Relaxed structures: amorphous Si61Mg39 oxynitride with 15% N

A learned potential made each cell by melting and quenching, and DFT then relaxed it at 0 K.

A cell of the glass, with its volume free (Mg15N8O49Si23), relaxed in r2SCAN+rVV10:
95
Lattice="10.5082 0 0 0 10.5082 0 0 0 10.5082" pbc="T T T"
O 6.475 0.359 0.1
O 9.028 0.477 0.093
O 3.762 1.067 0.08
O 5.021 4.276 0.277
Si 1.793 7.329 0.253
Mg 0.446 10.371 0.271
N 7.29 2.882 0.503
O 4.583 9.123 0.477
Si 4.95 0.184 0.732
Si 7.78 1.193 0.834
O 8.133 6.235 1.059
Si 5.946 3.587 1.324
O 10.436 4.88 1.916
O 1.963 7.29 1.867
O 1.477 10.404 1.933
O 7.085 8.422 1.966
O 5.039 0.58 2.272
O 0.588 2.357 2.286
Si 8.195 7.357 2.302
O 7.78 0.929 2.422
O 9.678 8.016 2.52
Mg 2.599 8.93 2.648
Mg 6.56 9.951 2.83
N 5.88 3.64 2.944
Mg 0.458 6.541 2.86
Si 10.505 3.693 2.986
Si 1.165 1.015 3.086
O 4.354 8.876 3.426
O 9.063 3.417 3.673
O 7.951 6.453 3.651
Mg 7.542 4.598 3.786
O 10.377 0.515 3.94
O 2.456 1.351 3.944
Mg 8.76 1.538 4.005
Mg 4.2 0.728 4.062
Mg 10.272 9.108 4.143
O 1.008 4.24 4.153
Si 5.087 3.521 4.43
O 1.79 8.981 4.458
O 3.598 4.134 4.571
O 0.048 7.063 4.822
Si 5.005 8.523 4.819
O 6.354 9.516 4.755
O 5.147 2.07 5.16
O 5.35 7.016 5.236
Si 2.16 4.261 5.276
O 6.126 4.475 5.332
Mg 8.614 7.202 5.348
O 8.743 9.137 5.53
O 7.741 1.116 5.598
O 2.089 5.794 5.867
Si 2.333 9.206 5.937
Si 7.47 10.059 5.916
N 4.063 9.321 6.039
Si 0.765 6.716 6.242
Si 5.978 5.867 6.27
O 1.858 3.372 6.587
N 7.518 6.262 6.685
O 1.648 10.449 6.669
Mg 6.39 2.004 6.785
O 9.06 3.968 6.885
O 1.798 7.923 6.889
O 10.273 1.557 7.142
O 4.89 5.646 7.418
N 10.135 6.423 7.404
N 6.598 10.056 7.401
Si 8.724 5.477 7.522
Si 4.943 9.689 7.512
Mg 3.27 6.681 7.657
Si 0.545 0.302 7.778
Si 9.74 2.873 7.909
O 4.117 0.436 8.134
Si 1.85 3.774 8.21
O 10.01 9.722 8.307
O 6.079 3.217 8.364
O 4.577 8.361 8.432
O 2.624 5.119 8.523
O 8.405 2.351 8.714
O 3.093 2.756 8.744
N 0.369 3.526 8.942
Mg 4.484 4.333 8.906
Mg 10.348 7.813 8.953
O 1.526 0.71 9.104
Si 3.102 1.199 9.128
Mg 8.115 9.839 9.086
N 8.106 5.093 9.209
Si 7.362 3.456 9.338
O 8.387 7.882 9.472
Si 4.696 7.844 10.004
Si 7.614 6.595 10.059
O 5.998 6.909 10.082
O 3.321 7.012 10.134
O 0.653 6.373 10.177
O 1.288 8.74 10.151
Mg 10.217 4.773 10.459

A cell of the glass, with its volume free (Mg16N10O51Si25), relaxed in r2SCAN+rVV10:
102
Lattice="10.7478 0 0 0 10.7478 0 0 0 10.7478" pbc="T T T"
O 0.644 1.725 0.391
Si 8.725 6.758 0.399
Mg 10.458 10.628 0.377
N 7.69 8.026 0.693
N 7.747 1.703 0.799
Mg 3.285 7.848 0.889
O 1.418 7.98 1.132
Si 5.131 5.572 1.192
O 4.922 1.117 1.276
O 5.326 3.97 1.269
Si 4.905 10.257 1.285
O 3.58 5.969 1.377
Mg 2.173 4.586 1.578
O 8.726 5.689 1.623
O 3.537 9.611 1.821
Si 0.429 2.211 1.98
Si 8.733 1.866 2.117
Mg 6.187 2.417 2.108
Si 6.846 8.023 2.087
N 9.813 3.224 2.185
O 6.051 9.466 2.194
O 5.923 6.603 2.3
N 10.189 0.758 2.357
N 0.574 5.621 2.442
Si 0.901 7.275 2.5
N 1.838 2.728 2.648
Si 9.796 4.9 2.615
O 10.277 8.219 2.765
O 7.695 1.821 3.419
O 7.71 7.801 3.503
O 2.081 7.666 3.59
Mg 2.804 9.48 3.586
Si 9.186 8.439 3.93
Si 10.311 0.164 3.955
N 8.928 4.939 4.144
Si 2.121 3.146 4.221
O 6.118 4.014 4.2
O 3.422 4.111 4.228
Mg 6.742 6.061 4.2
O 1.188 10.357 4.282
N 9.021 10.001 4.431
Mg 7.84 3.257 4.75
O 0.888 3.926 4.975
Si 4.79 4.489 5.001
O 4.896 6.1 5.035
Mg 3.347 7.24 5.024
O 10.622 1.349 5.086
O 9.807 7.468 5.146
O 3.988 9.149 5.139
Mg 7.352 0.234 5.245
O 2.477 1.857 5.201
Si 9.128 5.962 5.422
Si 1.359 0.753 5.517
O 6.608 9.208 5.934
O 7.693 6.316 6.031
O 5.347 0.59 6.103
Si 5.082 9.734 6.207
O 7.75 1.997 6.34
O 4.773 3.819 6.49
Si 0.37 4.136 6.471
O 2.143 6.864 6.452
O 10.213 5.542 6.626
O 1.664 0.021 6.906
Mg 0.283 7.584 6.86
O 10.082 3.05 6.991
Mg 7.663 8.021 7.001
O 9.602 0.443 7.415
Si 8.987 1.947 7.421
O 1.655 4.378 7.397
Mg 5.762 1.674 7.674
Si 2.218 5.885 7.742
O 9.504 8.602 7.712
O 4.647 9.265 7.739
Si 4.827 4.401 8.023
O 6.239 5.176 8.178
O 3.685 5.532 8.318
Si 1.691 0.297 8.547
O 1.04 6.595 8.615
Si 9.765 9.996 8.556
O 1.4 1.881 8.714
O 6.792 7.751 8.705
O 8.477 2.304 8.911
O 4.854 3.034 8.869
O 3.203 0.108 9.154
O 6.488 0.669 9.198
Si 4.009 9.426 9.211
Mg 10.169 5.585 9.274
Si 6.678 6.259 9.291
N 0.605 9.96 9.255
O 3.077 8.232 9.709
O 0.128 3.985 9.85
O 8.158 5.795 9.833
Mg 7.08 9.285 9.938
N 8.808 10.442 9.896
Si 7.856 1.156 9.955
Si 1.204 2.86 10.012
Mg 1.056 8.021 9.981
O 5.6 6.168 10.505
O 10.113 7.145 10.481
O 5.108 9.574 10.494
Mg 4.347 2.628 10.717
O 2.57 3.421 10.682

A cell of the glass, with its volume free (Mg15N8O51Si24), relaxed in r2SCAN+rVV10:
98
Lattice="10.4726 0 0 0 10.4726 0 0 0 10.4726" pbc="T T T"
Mg 3.205 3.413 0.023
O 3.027 5.453 0.037
O 7.169 1.6 0.101
O 4.493 1.714 0.14
O 9.677 2.835 0.483
Si 6.254 5.443 0.471
O 1.465 9.304 0.596
Si 0.477 0.123 0.721
O 5.656 3.923 0.651
O 9.33 7.418 0.747
O 7.726 5.377 1.135
Si 9.272 5.737 1.067
O 7.18 8.984 1.162
O 4.545 9.218 1.201
O 9.532 10.114 1.447
Mg 8.403 1.961 1.55
O 5.379 6.347 1.487
Mg 1.716 5.32 1.618
Si 8.711 8.69 1.576
O 1.173 1.152 1.729
Mg 2.842 8.553 1.842
N 2.619 3.53 1.968
Si 5.863 9.19 2.116
O 10.217 5.146 2.198
O 1.73 7.052 2.457
O 5.995 0.253 2.712
Si 2.102 2.138 2.658
O 8.135 3.094 3.076
Si 5.573 6.42 3.126
O 8.727 8.221 3.11
O 3.415 1.2 3.248
O 5.876 8.038 3.291
Mg 3.939 4.075 3.382
O 5.526 2.752 3.497
O 6.651 5.256 3.534
Si 5.017 1.189 3.62
O 2.73 8.896 3.756
Mg 9.843 3.819 3.926
O 4.255 5.939 3.878
O 1.171 2.478 4.036
Si 6.913 3.679 3.977
Si 1.748 7.599 3.98
Si 9.293 8.726 4.527
O 0.379 8.365 4.61
O 8.978 10.293 4.715
O 5.105 0.363 5.062
O 3.22 3.672 5.129
O 1.989 6.517 5.117
Mg 3.162 10.016 5.235
O 9.357 5.235 5.277
O 9.36 2.356 5.47
Si 2.017 2.661 5.497
O 7.014 3.521 5.52
O 8.484 7.902 5.707
Mg 3.603 5.583 5.823
Si 8.887 0.924 5.94
O 2.404 1.176 6.036
Si 9.021 6.415 6.303
Mg 8.583 3.827 6.544
O 3.283 8.534 6.52
Si 5.713 0.746 6.62
O 5.045 2.21 6.651
O 1.195 3.465 6.667
N 7.41 0.63 6.831
Mg 1.556 7.367 6.819
O 9.967 0.434 7.093
N 5.165 5.02 7.114
O 7.809 5.848 7.268
O 10.215 6.784 7.288
Mg 7.453 8.967 7.324
N 5.887 7.739 7.429
Si 4.91 3.485 7.664
Si 4.457 8.595 7.668
N 2.398 5.725 7.804
Si 6.211 6.127 7.766
N 4.919 10.287 7.822
Mg 3.162 1.164 7.874
Si 2.019 4.086 7.97
O 1.002 9.064 8.144
N 3.393 3.164 8.388
O 9.01 3.246 8.389
Si 10.149 9.982 8.374
Mg 7.787 1.766 8.65
O 8.926 8.962 8.668
O 6.098 2.94 8.771
N 3.557 8.044 9.115
Mg 9.942 7.169 9.163
O 1.069 3.658 9.271
Si 2.738 6.464 9.287
O 2.651 0.025 9.353
O 6.334 5.935 9.435
Si 2.085 8.942 9.449
Si 9.955 3.66 9.638
O 10.416 0.474 9.683
O 1.364 7.308 9.773
O 9.736 5.305 10.002
Mg 4.477 10.314 10.013
Si 5.847 2.5 10.348

A cell of the glass, with its volume free (Mg16N10O51Si25), relaxed in r2SCAN+rVV10:
102
Lattice="10.8621 0 0 0 10.8621 0 0 0 10.8621" pbc="T T T"
Si 0.059 2.257 0.125
O 1.404 3.162 0.129
Si 1.571 4.797 0.134
Si 8.219 3.727 0.187
O 3.15 5.258 0.178
Mg 5.203 2.442 0.34
O 9.644 3.081 0.632
O 6.996 2.877 0.779
O 0.16 0.962 1.108
Si 8.744 6.628 1.245
O 4.832 8.434 1.243
O 2.53 10.122 1.155
O 8.114 5.079 1.271
Si 1.469 9.015 1.331
Si 7.615 9.324 1.354
O 0.837 5.225 1.489
O 7.512 7.679 1.605
O 8.943 10.204 1.682
Mg 5.42 6.458 1.789
Mg 3.632 0.53 1.914
O 4.088 2.405 1.971
O 1.769 7.614 2.083
Si 10.293 0.039 2.205
N 9.891 6.985 2.361
O 5.36 4.613 2.538
Si 0.61 6.47 2.477
O 0.403 9.625 2.509
O 6.587 9.803 2.541
Mg 7.179 3.794 2.675
Si 5.115 8.915 2.779
Si 4.151 3.653 3.025
O 2.712 4.383 3.206
O 7.522 1.913 3.281
O 10.143 0.927 3.604
N 5.113 7.44 3.58
N 4.405 10.295 3.556
Mg 6.25 0.456 3.988
O 8.306 4.627 4.105
Mg 9.448 6.194 4.217
N 0.808 6.273 4.153
Si 8.681 1.492 4.317
Mg 1.111 8.432 4.412
O 4.561 3.02 4.467
Si 1.978 5.055 4.54
O 1.98 10.551 4.823
O 8.178 0.021 4.873
Si 4.197 7.113 4.925
O 3.01 8.309 4.949
Si 3.448 9.929 4.915
O 3.299 5.786 5.245
Mg 0.323 0.345 5.354
O 1.29 3.949 5.433
O 8.241 7.285 5.408
Si 8.187 3.993 5.6
N 8.875 2.457 5.678
Mg 8.376 9.174 5.666
O 6.023 1.38 5.769
Si 5.397 2.853 5.832
O 10.582 9.188 5.805
O 6.586 3.96 6.008
O 5.106 7.293 6.249
O 4.285 10.046 6.301
O 8.914 5.138 6.62
Mg 7.668 0.977 6.725
Si 8.335 6.671 6.912
O 6.97 9.88 6.943
O 0.198 1.328 6.991
Mg 0.717 3.177 7
O 4.415 2.995 7.092
Si 10.718 8.649 7.385
Si 5.413 9.827 7.448
O 6.944 6.457 7.831
Si 5.309 7.05 7.831
N 9.253 7.835 7.821
O 2.163 3.959 8.093
N 1.218 7.803 8.062
O 8.779 0.377 8.21
Mg 2.177 5.961 8.158
Si 10.367 0.678 8.31
O 5.143 0.269 8.431
Si 3.488 3.114 8.373
N 4.18 6.02 8.522
N 0.168 9.993 8.479
N 5.427 8.559 8.57
Mg 7.917 9.458 8.786
O 2.948 1.651 8.864
Si 1.475 9.137 9.15
O 2.898 9.913 9.286
Si 3.814 0.409 9.372
O 10.72 1.734 9.482
O 8.145 4.192 9.548
Mg 10.567 7.022 9.548
O 4.469 3.593 9.665
O 0.905 5.553 9.741
Mg 7.399 5.92 9.688
Si 4.416 5.274 9.987
O 8.942 6.884 10.516
Mg 5.26 9.267 10.459
O 0.93 8.596 10.659
O 7.224 9.593 10.674
O 4.515 0.556 10.836
O 5.726 5.819 10.75

A cell of the glass, with its volume free (Mg15N8O49Si23), relaxed in r2SCAN+rVV10:
95
Lattice="10.4269 0 0 0 10.4269 0 0 0 10.4269" pbc="T T T"
O 1.213 1.881 0.151
N 8.116 4.947 0.161
Si 1.341 7.481 0.195
Mg 9.392 1.445 0.316
Mg 6.902 6.575 0.336
Si 4.912 4.026 0.546
O 10.308 7.246 0.829
N 2.727 7.512 1.144
O 5.717 9.141 1.355
O 7.764 1.296 1.581
O 9.882 3.338 1.574
Mg 3.809 9.187 1.641
Si 8.653 4.474 1.665
Si 1.488 1.367 1.751
O 5.305 2.791 1.833
O 4.017 4.824 1.827
O 1.505 5.21 1.828
O 7.858 7.378 1.807
O 2.791 0.462 2.035
O 0.042 0.746 1.986
Si 2.876 6.055 1.992
Si 9.417 7.089 2.152
Si 6.802 2.334 2.363
O 1.827 2.858 2.43
Si 0.575 4.104 2.546
O 7.502 3.776 2.584
N 9.549 5.479 2.762
Mg 6.433 8.214 2.866
Mg 3.733 3.157 3.03
Mg 9.01 0.634 3.177
O 9.891 8.238 3.206
O 2.974 6.367 3.588
O 3.947 8.903 3.656
O 6.807 1.663 3.878
Mg 3.21 0.26 4.093
N 5.585 6.773 4.145
O 0.399 3.769 4.223
Si 4.042 7.379 4.275
O 4.336 1.854 4.436
O 1.668 1.333 4.539
O 7.683 8.08 4.573
Si 9.267 8.606 4.679
Mg 9.644 5.279 4.887
N 9.442 10.219 4.969
Si 5.765 2.066 5.126
Si 6.812 6.821 5.23
Si 1.238 2.707 5.253
O 7.717 5.413 5.411
O 5.986 3.619 5.551
O 9.832 7.321 5.579
O 2.388 3.713 5.827
O 3.578 7.481 5.813
Mg 0.755 0.191 5.971
O 6.344 1.183 6.362
O 0.327 2.124 6.449
O 8.438 2.981 6.362
Si 7.312 4.09 6.37
Mg 8.633 0.914 6.507
O 2.49 9.867 6.458
O 5.03 9.464 6.678
Si 3.608 8.758 6.75
O 6.672 7.085 6.871
O 10.007 5.227 6.962
Si 10.214 6.82 7.126
O 1.35 7.179 7.146
Si 3.112 3.881 7.316
N 7.684 9.609 7.323
Si 6.199 10.319 7.386
O 4.284 2.833 7.479
Mg 10.072 3.413 7.744
N 3.563 5.444 7.733
Si 7.618 8.061 7.909
O 0.112 10.256 7.882
O 7.046 4.54 7.97
Si 2.51 6.641 8.161
Mg 5.453 5.968 8.348
N 9.298 7.715 8.254
O 3.34 8.142 8.279
O 1.808 3.354 8.395
Mg 2.036 9.967 8.48
O 5.889 0.307 8.913
Mg 4.898 1.907 9.012
Si 9.895 9.228 8.978
O 3.079 0.995 9.109
O 8.769 2.721 9.165
O 6.722 7.775 9.247
Si 7.585 3.816 9.468
O 1.62 6.336 9.487
Si 2.397 2.375 9.574
O 0.971 8.879 9.755
O 6.165 3.119 9.992
O 8.894 9.961 10.018
O 3.648 3.17 10.287
O 5.347 5.454 10.277
Mg 6.862 9.681 10.325

A cell of the glass, with its volume free (Mg16N10O53Si26), relaxed in r2SCAN+rVV10:
105
Lattice="10.8306 0 0 0 10.8306 0 0 0 10.8306" pbc="T T T"
O 10.18 4.78 0.104
O 5.996 4.974 0.182
Si 6.01 3.358 0.263
Mg 4.143 0.643 0.382
Si 8.708 8.663 0.357
O 5.574 7.302 0.634
O 9.2 7.11 0.766
Si 4.454 8.494 0.812
O 2.003 0.55 0.96
Mg 0.769 4.117 1.113
Mg 1.547 9.351 1.192
Si 5.518 5.886 1.455
O 3.09 7.83 1.49
O 4.598 9.908 1.534
O 8.148 9.481 1.608
O 6.408 2.771 1.679
O 4.023 5.474 1.922
N 0.102 2.49 2.017
O 1.351 5.861 1.956
Si 1.339 1.349 2.25
Si 2.775 6.446 2.402
O 6.686 5.676 2.543
Mg 10.512 6.784 2.524
O 0.681 8.504 2.754
N 8.332 1.095 2.899
N 0.32 0.302 3.147
Si 6.89 2.078 3.121
Si 8.185 10.203 3.089
Si 9.99 1.656 3.172
O 2.583 1.898 3.167
O 5.333 7.733 3.155
Mg 5.221 9.681 3.346
O 5.61 1.164 3.526
Si 6.27 6.634 3.809
O 9.386 9.432 3.879
Si 0.185 9.615 3.866
O 2.845 6.756 4.02
O 6.981 9.774 4.042
O 7.109 3.262 4.215
O 2.122 4.275 4.294
O 10.091 6.051 4.327
Si 2.588 2.799 4.532
O 3.985 10.497 4.509
O 7.566 7.072 4.618
O 10.008 2.254 4.692
O 5.268 5.679 4.749
Si 4.801 0.967 5.096
O 4.173 2.581 5.053
Mg 8.742 3.537 5.288
Mg 0.995 5.458 5.322
Si 3.87 6.46 5.279
Si 8.941 6.559 5.431
Mg 5.685 3.816 5.548
N 0.75 9.62 5.482
O 4.409 7.969 5.717
O 1.685 2.129 5.77
Mg 7.827 9.234 5.783
Mg 2.833 9.766 5.882
O 6.224 1.085 5.959
Mg 10.649 0.792 6.107
O 8.731 0.174 6.19
O 8.493 5.213 6.22
N 9.292 7.925 6.298
Si 0.04 8.403 6.535
O 3.796 0.61 6.606
N 3.365 5.633 6.626
O 1.023 7.095 6.561
Si 7.631 1.171 6.78
O 8.028 2.723 6.944
O 0.827 4.315 7.118
Si 1.401 2.815 7.27
Si 4.944 8.222 7.273
O 6.174 9.269 7.256
O 5.736 4.399 7.464
O 3.452 8.946 7.72
Si 4.557 5.471 7.819
O 0.451 1.667 7.942
Mg 7.721 4.469 7.892
Mg 1.71 5.899 7.912
Si 3.79 1.309 8.045
O 0.094 9.2 7.999
N 2.883 2.757 8.183
N 5.334 6.911 8.212
O 5.287 1.859 8.307
O 7.512 0.636 8.381
Mg 6.542 9.771 9.13
O 3.563 5.087 9.207
Si 3.086 9.486 9.243
N 3.164 0.344 9.293
Si 6.482 1.496 9.298
O 8.258 5.753 9.351
O 10.71 6.945 9.424
Si 0.262 8.568 9.47
Si 3.21 3.557 9.678
Mg 6.646 6.796 9.714
Mg 1.381 1.389 9.8
O 7.042 2.897 9.912
O 7.61 8.5 10.036
N 1.788 8.837 10.047
O 4.432 8.931 10.057
Si 9.568 6.035 10.263
O 5.997 0.45 10.399
O 1.905 3.28 10.563
O 10.099 9.307 10.592
O 4.458 2.901 10.656
